Relaxed surfaces of Hg5TeSe4 (P3m1)

Miller indices refer to the conventional cell with roughly a = 4.5 Å, c = 36.7 Å. A slab's termination, or an adsorbate's site, needn't be the most stable one. Unless it was free, the lattice is the bulk crystal's, which may come from another functional.

A (11-20) slab with Hg2Se2 beyond the crystal's formula (52 Hg, 42 Se and 10 Te atoms), relaxed in r2SCAN+rVV10:
104
Lattice="7.6139 0 0 0 36.0179 0 0 0 27.4477" pbc="T T F"
Se 2.217 13.36 7.232
Hg 2.808 11.265 8.253
Te 3.629 23.936 8.838
Te 3.637 31.389 8.838
Hg 3.921 14.409 8.888
Se 3.721 17.023 9.105
Se 6.357 13.366 9.207
Se 6.531 20.325 9.222
Se 6.468 27.721 9.185
Se 6.517 35.088 9.189
Se 3.824 2.695 9.287
Se 6.338 6.183 9.299
Se 3.769 9.408 9.634
Hg 5.87 25.24 9.662
Hg 5.927 32.596 9.694
Hg 4.237 28.89 9.836
Hg 4.332 0.234 9.913
Hg 5.775 11.034 9.925
Hg 4.288 21.441 9.854
Hg 6.135 3.666 10.048
Hg 5.988 17.865 9.956
Hg 4.05 6.456 10.224
Hg 2.713 24.906 11.281
Hg 2.732 32.3 11.318
Se 2.423 13.381 11.399
Te 0.041 23.976 11.381
Te 0.079 31.272 11.368
Se 0.06 9.814 11.479
Hg 7.377 14.053 11.533
Se 0.107 16.748 11.549
Hg 2.735 17.518 11.463
Se 2.606 20.281 11.533
Hg 0.037 21.094 11.465
Se 2.614 27.633 11.501
Hg 7.612 28.362 11.461
Se 2.612 35.011 11.503
Hg 7.582 35.64 11.517
Se 0.122 2.399 11.614
Hg 2.682 3.229 11.602
Hg 7.149 7.292 11.634
Se 2.088 5.952 11.656
Hg 2.672 10.852 11.777
Se 4.017 2.452 13.724
Hg 6.583 3.533 13.724
Se 6.017 6.12 13.724
Hg 3.226 7.171 13.724
Se 3.965 9.644 13.724
Hg 6.719 10.811 13.724
Se 6.073 13.318 13.724
Hg 3.269 14.163 13.724
Se 3.902 16.79 13.724
Hg 6.516 17.663 13.724
Se 6.417 20.343 13.724
Hg 3.827 21.141 13.724
Te 3.788 24.005 13.724
Hg 6.465 24.849 13.724
Se 6.439 27.605 13.724
Hg 3.877 28.392 13.724
Te 3.778 31.284 13.724
Hg 6.467 32.051 13.724
Se 6.401 34.838 13.724
Hg 3.865 35.742 13.724
Hg 2.672 10.852 15.67
Se 0.122 2.399 15.833
Hg 2.682 3.229 15.846
Se 2.088 5.952 15.792
Hg 7.149 7.292 15.814
Hg 7.377 14.053 15.915
Se 0.107 16.748 15.899
Se 2.606 20.281 15.915
Se 2.614 27.633 15.947
Se 2.612 35.011 15.945
Hg 7.582 35.64 15.931
Se 0.06 9.814 15.969
Se 2.423 13.381 16.049
Hg 2.735 17.518 15.985
Hg 0.037 21.094 15.982
Hg 7.612 28.362 15.987
Te 0.041 23.976 16.067
Te 0.079 31.272 16.079
Hg 2.732 32.3 16.13
Hg 2.713 24.906 16.166
Hg 4.05 6.456 17.223
Hg 6.135 3.666 17.4
Hg 4.332 0.234 17.534
Hg 5.775 11.034 17.523
Hg 5.988 17.865 17.492
Hg 4.288 21.441 17.594
Hg 4.237 28.89 17.612
Se 3.769 9.408 17.814
Hg 5.87 25.24 17.786
Hg 5.927 32.596 17.753
Se 6.338 6.183 18.149
Se 3.824 2.695 18.161
Se 6.357 13.366 18.241
Se 6.531 20.325 18.225
Se 3.721 17.023 18.343
Se 6.468 27.721 18.263
Se 6.517 35.088 18.258
Hg 3.921 14.409 18.56
Te 3.629 23.936 18.61
Te 3.637 31.389 18.61
Hg 2.808 11.265 19.195
Se 2.217 13.36 20.216

A (11-20) slab with Hg4Te6 beyond the crystal's formula (54 Hg, 40 Se and 16 Te atoms), relaxed in r2SCAN+rVV10:
110
Lattice="7.6139 0 0 0 36.0179 0 0 0 31.8436" pbc="T T F"
Te 3.266 24.18 8.833
Hg 1.354 26.053 8.832
Te 7.018 27.887 8.943
Hg 5.14 26.018 9.152
Te 5.502 31.352 9.628
Hg 3.975 33.136 10.937
Te 7.263 23.886 11.137
Te 0.058 31.463 11.316
Se 2.978 35.417 11.317
Se 2.521 20.245 11.439
Se 2.738 27.551 11.43
Se 7.498 2.039 11.547
Se 2.661 6.016 11.474
Se 7.52 9.617 11.468
Se 2.639 13.11 11.472
Se 7.408 16.618 11.452
Hg 0.345 28.667 11.72
Hg 1.658 3.749 11.808
Hg 2.114 25.008 11.811
Hg 1.964 17.821 12.125
Hg 0.271 21.365 12.096
Hg 0.462 7.225 12.185
Hg 2.144 10.684 12.217
Hg 0.423 14.204 12.165
Hg 0.668 35.543 12.369
Te 3.458 31.29 13.429
Hg 6.337 25.052 13.508
Se 3.805 2.591 13.575
Se 6.419 5.836 13.715
Se 3.853 9.396 13.735
Hg 6.356 10.392 13.717
Hg 3.687 13.997 13.734
Se 3.746 16.678 13.737
Hg 6.355 17.464 13.716
Hg 3.667 20.998 13.701
Te 3.762 23.839 13.665
Se 6.444 27.683 13.707
Hg 3.826 28.462 13.68
Hg 6.176 31.686 13.734
Hg 6.414 3.009 13.766
Hg 3.87 6.61 13.794
Se 6.256 13.081 13.755
Se 6.246 20.169 13.778
Se 6.407 34.642 13.833
Hg 4.091 35.996 13.772
Se 0.19 2.398 15.922
Hg 2.931 3.215 15.922
Se 2.483 5.931 15.922
Hg 7.486 6.841 15.922
Se 0.004 9.519 15.922
Hg 2.615 10.233 15.922
Se 2.529 12.988 15.922
Hg 7.605 13.813 15.922
Se 7.539 16.557 15.922
Hg 2.444 17.456 15.922
Se 2.428 20.171 15.922
Hg 7.536 21.16 15.922
Te 7.416 23.976 15.922
Hg 2.455 24.824 15.922
Se 2.701 27.516 15.922
Hg 0.203 28.436 15.922
Te 0.152 31.249 15.922
Hg 3.014 32.402 15.922
Se 2.74 35.046 15.922
Hg 0.063 35.773 15.922
Se 6.407 34.642 18.01
Hg 6.414 3.009 18.078
Se 6.419 5.836 18.129
Hg 3.87 6.61 18.05
Se 3.853 9.396 18.109
Hg 6.356 10.392 18.127
Se 6.256 13.081 18.089
Hg 3.687 13.997 18.11
Se 3.746 16.678 18.107
Hg 6.355 17.464 18.128
Se 6.246 20.169 18.066
Hg 3.667 20.998 18.143
Se 6.444 27.683 18.137
Hg 6.176 31.686 18.109
Hg 4.091 35.996 18.072
Te 3.762 23.839 18.178
Hg 3.826 28.462 18.163
Se 3.805 2.591 18.269
Hg 6.337 25.052 18.336
Te 3.458 31.29 18.415
Hg 0.668 35.543 19.475
Hg 2.144 10.684 19.626
Hg 0.462 7.225 19.659
Hg 0.423 14.204 19.678
Hg 1.964 17.821 19.719
Hg 0.271 21.365 19.747
Hg 1.658 3.749 20.035
Hg 2.114 25.008 20.033
Hg 0.345 28.667 20.124
Se 7.498 2.039 20.296
Se 2.661 6.016 20.37
Se 7.52 9.617 20.376
Se 2.639 13.11 20.372
Se 7.408 16.618 20.391
Se 2.521 20.245 20.404
Se 2.738 27.551 20.414
Te 0.058 31.463 20.527
Se 2.978 35.417 20.527
Te 7.263 23.886 20.706
Hg 3.975 33.136 20.906
Te 5.502 31.352 22.216
Hg 5.14 26.018 22.691
Te 7.018 27.887 22.9
Te 3.266 24.18 23.011
Hg 1.354 26.053 23.012

A (11-20) slab with Hg10 beyond the crystal's formula (60 Hg, 40 Se and 10 Te atoms), relaxed in r2SCAN+rVV10:
110
Lattice="7.6139 0 0 0 36.0179 0 0 0 27.4477" pbc="T T F"
Hg 0.788 3.419 7.922
Hg 1.866 6.414 7.935
Hg 0.53 9.399 8.046
Hg 1.987 13.019 8.026
Hg 0.468 16.154 8.09
Te 3.665 24.03 8.864
Te 3.677 31.52 8.858
Se 3.811 2.748 9.224
Se 6.333 6.333 9.233
Se 3.745 9.836 9.185
Se 6.405 13.272 9.199
Se 3.774 16.831 9.162
Se 6.512 20.347 9.202
Se 6.479 27.831 9.209
Se 6.504 35.247 9.193
Hg 5.898 25.363 9.691
Hg 5.961 32.765 9.714
Hg 4.121 14.336 9.85
Hg 6.065 17.859 9.834
Hg 4.251 29.025 9.85
Hg 6.105 3.81 9.883
Hg 4.009 7.329 9.878
Hg 6.076 10.76 9.888
Hg 4.298 21.534 9.853
Hg 4.275 0.302 9.965
Hg 2.725 25.085 11.272
Hg 2.734 32.446 11.318
Hg 2.655 10.692 11.403
Hg 7.532 14.191 11.375
Hg 2.668 17.693 11.37
Hg 0.016 21.199 11.426
Te 0.069 24.059 11.386
Te 0.081 31.422 11.41
Hg 7.583 -0.002 11.462
Hg 2.693 3.58 11.45
Hg 7.464 7.137 11.454
Se 2.607 20.384 11.542
Se 2.617 27.773 11.519
Hg 7.604 28.552 11.484
Se 0.107 2.678 11.615
Se 0.09 16.849 11.639
Se 2.568 35.132 11.551
Se 2.435 6.23 11.654
Se 0.084 9.784 11.687
Se 2.499 13.339 11.662
Se 3.791 2.621 13.724
Hg 6.286 3.479 13.724
Se 6.365 6.185 13.724
Hg 3.905 7.116 13.724
Se 3.747 9.787 13.724
Hg 6.203 10.72 13.724
Se 6.425 13.367 13.724
Hg 3.953 14.274 13.724
Se 3.788 16.927 13.724
Hg 6.297 17.771 13.724
Se 6.443 20.441 13.724
Hg 3.886 21.28 13.724
Te 3.772 24.116 13.724
Hg 6.454 24.932 13.724
Se 6.453 27.682 13.724
Hg 3.927 28.579 13.724
Te 3.822 31.439 13.724
Hg 6.472 32.39 13.724
Se 6.456 35.109 13.724
Hg 3.916 35.921 13.724
Se 0.107 2.678 15.833
Se 2.435 6.23 15.793
Se 0.084 9.784 15.761
Se 2.499 13.339 15.786
Se 0.09 16.849 15.808
Se 2.607 20.384 15.905
Se 2.617 27.773 15.929
Se 2.568 35.132 15.897
Hg 7.583 -0.002 15.986
Hg 2.693 3.58 15.997
Hg 7.464 7.137 15.994
Hg 2.655 10.692 16.045
Hg 0.016 21.199 16.022
Hg 7.604 28.552 15.964
Te 0.081 31.422 16.038
Hg 7.532 14.191 16.073
Hg 2.668 17.693 16.077
Te 0.069 24.059 16.062
Hg 2.734 32.446 16.13
Hg 2.725 25.085 16.176
Hg 4.275 0.302 17.483
Hg 6.105 3.81 17.564
Hg 4.009 7.329 17.57
Hg 6.076 10.76 17.56
Hg 4.121 14.336 17.598
Hg 6.065 17.859 17.614
Hg 4.298 21.534 17.595
Hg 4.251 29.025 17.598
Hg 5.961 32.765 17.734
Hg 5.898 25.363 17.757
Se 3.811 2.748 18.224
Se 6.333 6.333 18.215
Se 6.405 13.272 18.248
Se 6.512 20.347 18.245
Se 6.479 27.831 18.238
Se 3.745 9.836 18.263
Se 3.774 16.831 18.285
Se 6.504 35.247 18.255
Te 3.665 24.03 18.584
Te 3.677 31.52 18.589
Hg 0.53 9.399 19.402
Hg 1.987 13.019 19.422
Hg 0.468 16.154 19.358
Hg 0.788 3.419 19.526
Hg 1.866 6.414 19.513

A (11-20) slab with Hg10 beyond the crystal's formula (60 Hg, 40 Se and 10 Te atoms), relaxed in r2SCAN+rVV10:
110
Lattice="7.6139 0 0 0 36.0179 0 0 0 31.8436" pbc="T T F"
Hg 6.237 15.15 8.586
Hg 5.649 6.837 10.107
Hg 3.897 16.401 10.122
Hg 4.332 9.694 10.17
Hg 5.749 12.576 10.361
Te 7.314 24.074 11.056
Te 7.348 31.546 11.051
Se 7.484 2.794 11.432
Se 2.589 6.261 11.426
Se 7.588 9.84 11.431
Se 2.534 13.396 11.376
Se 7.393 16.86 11.381
Se 2.522 20.398 11.399
Se 2.533 27.856 11.406
Se 2.587 35.255 11.402
Hg 1.941 25.39 11.885
Hg 2.018 32.778 11.911
Hg 0.213 14.365 12.05
Hg 2.096 17.895 11.985
Hg 0.307 29.052 12.042
Hg 0.376 0.362 12.145
Hg 0.306 7.322 12.07
Hg 2.275 10.888 12.069
Hg 0.308 21.579 12.06
Hg 2.123 3.814 12.198
Hg 6.377 25.13 13.464
Hg 6.423 32.474 13.519
Hg 3.673 7.164 13.639
Hg 6.453 10.696 13.631
Hg 3.635 14.272 13.598
Hg 6.329 17.735 13.602
Hg 3.65 21.232 13.622
Te 3.726 24.091 13.582
Te 3.766 31.448 13.604
Hg 6.409 3.622 13.689
Se 6.242 20.425 13.749
Se 6.282 27.811 13.715
Hg 3.653 28.584 13.681
Se 6.29 35.159 13.739
Hg 3.687 35.983 13.675
Se 3.847 2.668 13.78
Se 6.264 6.28 13.83
Se 3.735 16.922 13.83
Se 3.867 9.816 13.855
Se 6.207 13.353 13.85
Se 7.566 2.661 15.922
Hg 2.481 3.501 15.922
Se 2.578 6.213 15.922
Hg 0.101 7.108 15.922
Se 7.561 9.797 15.922
Hg 2.41 10.732 15.922
Se 2.526 13.393 15.922
Hg 0.033 14.267 15.922
Se 7.457 16.93 15.922
Hg 2.331 17.829 15.922
Se 2.459 20.493 15.922
Hg 7.517 21.344 15.922
Te 7.424 24.171 15.922
Hg 2.5 24.96 15.922
Se 2.509 27.71 15.922
Hg 7.597 28.6 15.922
Te 7.505 31.46 15.922
Hg 2.544 32.4 15.922
Se 2.528 35.12 15.922
Hg 7.601 35.963 15.922
Se 6.264 6.28 18.013
Se 3.867 9.816 17.989
Se 6.207 13.353 17.993
Se 3.735 16.922 18.013
Se 3.847 2.668 18.063
Se 6.242 20.425 18.095
Se 6.282 27.811 18.129
Se 6.29 35.159 18.104
Hg 6.409 3.622 18.155
Hg 3.673 7.164 18.204
Hg 6.453 10.696 18.213
Hg 3.635 14.272 18.246
Hg 6.329 17.735 18.241
Hg 3.65 21.232 18.222
Hg 3.653 28.584 18.163
Te 3.766 31.448 18.24
Hg 3.687 35.983 18.169
Te 3.726 24.091 18.261
Hg 6.423 32.474 18.324
Hg 6.377 25.13 18.38
Hg 2.123 3.814 19.646
Hg 0.376 0.362 19.699
Hg 0.306 7.322 19.773
Hg 2.275 10.888 19.775
Hg 0.213 14.365 19.794
Hg 0.308 21.579 19.784
Hg 0.307 29.052 19.802
Hg 2.096 17.895 19.859
Hg 2.018 32.778 19.933
Hg 1.941 25.39 19.958
Se 7.484 2.794 20.412
Se 2.589 6.261 20.418
Se 7.588 9.84 20.412
Se 2.522 20.398 20.444
Se 2.533 27.856 20.438
Se 2.587 35.255 20.442
Se 2.534 13.396 20.467
Se 7.393 16.86 20.463
Te 7.314 24.074 20.787
Te 7.348 31.546 20.793
Hg 5.749 12.576 21.482
Hg 5.649 6.837 21.737
Hg 4.332 9.694 21.674
Hg 3.897 16.401 21.722
Hg 6.237 15.15 23.257

A (11-20) slab (40 Hg, 32 Se and 8 Te atoms), relaxed in RPBE with the first 40 atoms held:
80
Lattice="7.8788 0 0 0 37.2634 0 0 0 21.0833" pbc="T T F"
Se 3.939 2.753 9.404
Hg 6.566 3.643 9.404
Se 6.566 6.402 9.404
Hg 3.939 7.29 9.404
Se 3.939 10.051 9.404
Hg 6.566 10.937 9.404
Se 6.566 13.7 9.404
Hg 3.939 14.582 9.404
Se 3.939 17.348 9.404
Hg 6.566 18.227 9.404
Se 6.566 20.996 9.404
Hg 3.939 21.886 9.404
Te 3.939 24.812 9.404
Hg 6.566 25.94 9.404
Se 6.566 28.685 9.404
Hg 3.939 29.584 9.404
Te 3.939 32.501 9.404
Hg 6.566 33.631 9.404
Se 6.566 36.37 9.404
Hg 3.939 37.259 9.404
Se 0 2.753 11.679
Hg 2.626 3.643 11.679
Se 2.626 6.402 11.679
Hg 0 7.29 11.679
Se 0 10.051 11.679
Hg 2.626 10.937 11.679
Se 2.626 13.7 11.679
Hg 0 14.582 11.679
Se 0 17.348 11.679
Hg 2.626 18.227 11.679
Se 2.626 20.996 11.679
Hg 0 21.886 11.679
Te 0 24.812 11.679
Hg 2.626 25.94 11.679
Se 2.626 28.685 11.679
Hg 0 29.584 11.679
Te 0 32.501 11.679
Hg 2.626 33.631 11.679
Se 2.626 36.37 11.679
Hg 0 37.259 11.679
Te 7.644 24.899 6.85
Te 7.634 32.563 6.852
Se 7.753 2.757 7.097
Se 2.756 6.416 7.09
Se 7.751 10.064 7.092
Se 2.755 13.714 7.091
Se 7.759 17.369 7.096
Se 2.693 21.065 7.118
Se 2.698 28.711 7.123
Se 2.756 36.344 7.097
Hg 2.124 26.173 7.607
Hg 2.125 33.818 7.583
Hg 0.512 0.28 7.693
Hg 2.136 3.939 7.702
Hg 0.49 7.586 7.704
Hg 2.137 11.238 7.704
Hg 0.494 14.892 7.705
Hg 2.131 18.576 7.723
Hg 0.411 22.31 7.666
Hg 0.436 29.975 7.651
Hg 4.451 0.28 13.391
Hg 6.075 3.939 13.381
Hg 4.43 7.586 13.379
Hg 6.076 11.238 13.38
Hg 4.433 14.892 13.378
Hg 6.07 18.576 13.361
Hg 4.35 22.31 13.417
Hg 4.375 29.975 13.432
Hg 6.064 26.173 13.477
Hg 6.064 33.818 13.501
Se 3.814 2.757 13.986
Se 6.695 6.416 13.993
Se 3.812 10.064 13.991
Se 6.695 13.714 13.993
Se 3.82 17.369 13.988
Se 6.633 21.065 13.966
Se 6.637 28.711 13.96
Se 6.695 36.344 13.986
Te 3.704 24.899 14.233
Te 3.695 32.563 14.231

A (11-20) slab with H added as an adsorbate (1 H, 40 Hg, 32 Se and 8 Te atoms), relaxed in RPBE with the first 40 atoms held:
81
Lattice="7.8788 0 0 0 37.2634 0 0 0 21.0833" pbc="T T F"
Te 7.644 24.899 5.6
Te 7.634 32.563 5.602
Se 7.753 2.757 5.847
Se 2.756 6.416 5.84
Se 7.751 10.064 5.842
Se 2.755 13.714 5.841
Se 7.759 17.369 5.846
Se 2.756 36.344 5.847
Se 2.693 21.065 5.868
Se 2.698 28.711 5.873
Hg 2.125 33.818 6.333
Hg 0.512 0.28 6.443
Hg 0.411 22.31 6.416
Hg 2.124 26.173 6.357
Hg 0.436 29.975 6.401
Hg 2.136 3.939 6.452
Hg 0.49 7.586 6.454
Hg 2.137 11.238 6.454
Hg 0.494 14.892 6.455
Hg 2.131 18.576 6.473
Se 3.939 2.753 8.154
Hg 6.566 3.643 8.154
Se 6.566 6.402 8.154
Hg 3.939 7.29 8.154
Se 3.939 10.051 8.154
Hg 6.566 10.937 8.154
Se 6.566 13.7 8.154
Hg 3.939 14.582 8.154
Se 3.939 17.348 8.154
Hg 6.566 18.227 8.154
Se 6.566 20.996 8.154
Hg 3.939 21.886 8.154
Te 3.939 24.812 8.154
Hg 6.566 25.94 8.154
Se 6.566 28.685 8.154
Hg 3.939 29.584 8.154
Te 3.939 32.501 8.154
Hg 6.566 33.631 8.154
Se 6.566 36.37 8.154
Hg 3.939 37.259 8.154
Se 0.2 2.604 10.31
Se 2.583 6.389 10.428
Hg 7.766 7.413 10.407
Se 0.065 10.121 10.43
Se 2.596 13.778 10.426
Se 0.024 17.407 10.425
Se 2.614 21.057 10.444
Se 2.588 36.159 10.376
Hg 2.819 11.06 10.473
Hg 7.716 14.657 10.481
Hg 2.768 18.274 10.487
Hg 7.757 21.878 10.483
Te 7.863 24.851 10.502
Se 2.65 28.632 10.456
Hg 7.808 29.364 10.527
Te 7.833 32.418 10.475
Hg 7.811 36.946 10.533
Hg 2.924 3.66 10.579
Hg 2.761 25.782 10.628
Hg 2.714 33.274 10.662
Hg 6.196 2.847 11.935
Hg 4.153 7.732 12.085
Hg 6.208 11.262 12.13
Hg 4.353 14.9 12.148
Hg 6.144 18.547 12.137
Hg 4.205 37.202 12.138
Hg 4.306 22.232 12.22
Hg 4.291 29.835 12.234
Hg 6.109 26.12 12.363
Hg 6.151 33.691 12.359
Se 6.478 6.416 12.68
Se 3.874 10.197 12.842
Se 6.653 13.771 12.81
Se 3.853 17.407 12.809
Se 6.628 21.058 12.8
Se 3.898 2.602 12.913
Se 6.62 28.68 12.851
Se 6.593 36.299 12.862
Te 3.754 24.835 13.153
Te 3.773 32.454 13.184
H 6.987 7.483 13.573

A (11-20) slab with H added as an adsorbate (1 H, 40 Hg, 32 Se and 8 Te atoms), relaxed in RPBE with the first 40 atoms held:
81
Lattice="7.8788 0 0 0 37.2634 0 0 0 21.0833" pbc="T T F"
Te 7.644 24.899 5.6
Te 7.634 32.563 5.602
Se 7.753 2.757 5.847
Se 2.756 6.416 5.84
Se 7.751 10.064 5.842
Se 2.755 13.714 5.841
Se 7.759 17.369 5.846
Se 2.756 36.344 5.847
Se 2.693 21.065 5.868
Se 2.698 28.711 5.873
Hg 2.125 33.818 6.333
Hg 0.512 0.28 6.443
Hg 0.411 22.31 6.416
Hg 2.124 26.173 6.357
Hg 0.436 29.975 6.401
Hg 2.136 3.939 6.452
Hg 0.49 7.586 6.454
Hg 2.137 11.238 6.454
Hg 0.494 14.892 6.455
Hg 2.131 18.576 6.473
Se 3.939 2.753 8.154
Hg 6.566 3.643 8.154
Se 6.566 6.402 8.154
Hg 3.939 7.29 8.154
Se 3.939 10.051 8.154
Hg 6.566 10.937 8.154
Se 6.566 13.7 8.154
Hg 3.939 14.582 8.154
Se 3.939 17.348 8.154
Hg 6.566 18.227 8.154
Se 6.566 20.996 8.154
Hg 3.939 21.886 8.154
Te 3.939 24.812 8.154
Hg 6.566 25.94 8.154
Se 6.566 28.685 8.154
Hg 3.939 29.584 8.154
Te 3.939 32.501 8.154
Hg 6.566 33.631 8.154
Se 6.566 36.37 8.154
Hg 3.939 37.259 8.154
Se 0.196 17.268 10.328
Se 0.026 2.701 10.398
Se 2.609 6.375 10.407
Se 0.011 10.005 10.409
Se 2.569 13.59 10.375
Hg 7.756 22.042 10.386
Se 2.626 36.293 10.419
Hg 2.718 3.572 10.513
Hg 7.775 7.185 10.516
Hg 2.726 10.74 10.524
Hg 7.78 14.378 10.508
Se 2.589 21.057 10.467
Te 0.031 24.931 10.524
Se 2.632 28.725 10.466
Hg 7.742 29.558 10.501
Te 7.873 32.511 10.491
Hg 7.797 37.156 10.524
Hg 2.944 18.314 10.559
Hg 2.816 25.97 10.586
Hg 2.761 33.496 10.628
Hg 6.194 17.546 11.957
Hg 4.334 0.211 12.124
Hg 6.178 3.829 12.118
Hg 4.35 7.459 12.143
Hg 6.172 11.09 12.146
Hg 4.217 14.599 12.143
Hg 4.095 22.436 12.185
Hg 4.295 29.94 12.237
Hg 6.136 33.812 12.341
Hg 6.133 26.214 12.352
Se 6.429 21.054 12.648
Se 3.871 2.73 12.803
Se 6.649 6.353 12.817
Se 3.868 9.996 12.836
Se 6.594 13.662 12.828
Se 6.622 28.759 12.84
Se 6.638 36.365 12.835
Se 3.888 17.263 12.911
Te 3.769 32.542 13.148
Te 3.738 24.994 13.172
H 7.003 22.055 13.579

A (11-20) slab (40 Hg, 32 Se and 8 Te atoms), relaxed in RPBE with the first 40 atoms held:
80
Lattice="7.8788 0 0 0 37.2634 0 0 0 21.0833" pbc="T T F"
Te 7.644 24.899 5.6
Te 7.634 32.563 5.602
Se 7.753 2.757 5.847
Se 2.756 6.416 5.84
Se 7.751 10.064 5.842
Se 2.755 13.714 5.841
Se 7.759 17.369 5.846
Se 2.756 36.344 5.847
Se 2.693 21.065 5.868
Se 2.698 28.711 5.873
Hg 2.125 33.818 6.333
Hg 0.512 0.28 6.443
Hg 0.411 22.31 6.416
Hg 2.124 26.173 6.357
Hg 0.436 29.975 6.401
Hg 2.136 3.939 6.452
Hg 0.49 7.586 6.454
Hg 2.137 11.238 6.454
Hg 0.494 14.892 6.455
Hg 2.131 18.576 6.473
Se 3.939 2.753 8.154
Hg 6.566 3.643 8.154
Se 6.566 6.402 8.154
Hg 3.939 7.29 8.154
Se 3.939 10.051 8.154
Hg 6.566 10.937 8.154
Se 6.566 13.7 8.154
Hg 3.939 14.582 8.154
Se 3.939 17.348 8.154
Hg 6.566 18.227 8.154
Se 6.566 20.996 8.154
Hg 3.939 21.886 8.154
Te 3.939 24.812 8.154
Hg 6.566 25.94 8.154
Se 6.566 28.685 8.154
Hg 3.939 29.584 8.154
Te 3.939 32.501 8.154
Hg 6.566 33.631 8.154
Se 6.566 36.37 8.154
Hg 3.939 37.259 8.154
Se 0.02 2.698 10.396
Se 2.612 6.386 10.406
Se 0.016 10.044 10.409
Se 2.612 13.702 10.412
Se 0.011 17.372 10.422
Se 2.615 21.044 10.442
Se 2.628 36.276 10.411
Hg 2.696 3.594 10.509
Hg 7.797 7.257 10.501
Hg 2.713 10.911 10.495
Hg 7.798 14.584 10.486
Hg 2.719 18.248 10.487
Hg 7.777 21.885 10.48
Te 7.854 24.856 10.508
Se 2.643 28.651 10.455
Hg 7.81 29.455 10.513
Te 7.854 32.467 10.481
Hg 7.822 37.142 10.526
Hg 2.739 25.818 10.615
Hg 2.714 33.45 10.632
Hg 4.338 0.216 12.102
Hg 6.16 3.861 12.094
Hg 4.37 7.532 12.114
Hg 6.14 11.2 12.114
Hg 4.373 14.861 12.115
Hg 6.122 18.538 12.12
Hg 4.32 22.243 12.205
Hg 4.295 29.907 12.207
Hg 6.127 33.793 12.321
Hg 6.086 26.163 12.351
Se 3.87 2.73 12.782
Se 6.647 6.374 12.781
Se 3.862 10.041 12.782
Se 6.65 13.706 12.78
Se 3.85 17.364 12.782
Se 6.625 21.041 12.78
Se 6.61 28.71 12.822
Se 6.63 36.349 12.817
Te 3.751 24.837 13.132
Te 3.77 32.51 13.135

A (10-15) slab (40 Hg, 32 Se and 8 Te atoms), relaxed in r2SCAN+rVV10 with the first 29 atoms held:
80
Lattice="4.3959 0 0 2.198 40.7383 0 0 0 27.448" pbc="T T F"
Se 2.198 7.552 11.297
Se 2.198 23.921 11.336
Se 2.198 40.295 11.378
Se 4.396 32.297 11.457
Se 4.396 11.253 11.818
Te 2.198 19.398 11.817
Se 2.198 3.258 11.899
Te 4.396 27.775 11.938
Se 2.198 35.999 11.978
Hg 2.198 11.401 13.331
Hg 4.396 3.409 13.414
Hg 4.396 19.801 13.465
Hg 4.396 36.155 13.496
Hg 2.198 28.178 13.586
Hg 2.198 7.108 13.934
Hg 4.396 15.12 13.862
Hg 2.198 23.504 13.987
Hg 2.198 39.855 14.016
Hg 4.396 31.861 14.097
Se 2.198 13.768 14.582
Se 4.396 5.773 14.663
Se 4.396 22.142 14.702
Se 4.396 38.516 14.744
Se 2.198 30.518 14.823
Se 2.198 9.474 15.184
Te 4.396 17.62 15.183
Se 4.396 1.479 15.264
Te 2.198 25.996 15.304
Se 4.396 34.221 15.344
Se 4.396 9.138 7.893
Se 2.198 17.328 7.902
Se 2.198 1.08 7.976
Se 4.396 25.677 7.964
Hg 2.198 10.579 8.098
Hg 4.396 18.815 8.08
Se 2.198 33.807 8.063
Hg 4.396 2.528 8.177
Te 4.396 21.548 8.202
Hg 2.198 27.168 8.158
Te 2.198 29.889 8.32
Hg 4.396 35.261 8.261
Se 2.198 13.144 8.431
Se 4.396 5.087 8.494
Se 4.396 37.816 8.569
Hg 4.396 13.153 9.83
Hg 2.198 5.183 9.892
Hg 2.198 21.531 9.912
Hg 4.396 29.937 10.033
Hg 2.198 37.945 9.968
Hg 2.198 16.775 10.423
Hg 4.396 8.847 10.473
Hg 4.396 25.208 10.503
Hg 2.198 0.869 10.562
Hg 2.198 33.628 10.654
Se 4.396 15.514 11.298
Hg 4.396 9.081 16.595
Hg 2.198 1.094 16.682
Hg 2.198 17.182 16.833
Hg 2.198 33.826 16.765
Hg 4.396 4.54 16.939
Hg 2.198 12.59 16.876
Hg 4.396 20.891 16.969
Hg 4.396 25.541 16.955
Hg 4.396 37.279 17.017
Hg 2.198 29.215 17.07
Se 4.396 12.062 18.241
Se 2.198 4.067 18.315
Se 2.198 20.365 18.321
Se 4.396 28.732 18.431
Se 2.198 36.792 18.389
Hg 2.198 6.659 18.671
Hg 2.198 39.389 18.748
Hg 4.396 31.329 18.799
Hg 4.396 14.579 18.866
Se 2.198 0.062 19.047
Se 4.396 8.074 18.97
Hg 2.198 22.882 18.957
Se 2.198 32.74 19.105
Te 2.198 16.19 19.378
Te 4.396 24.491 19.476
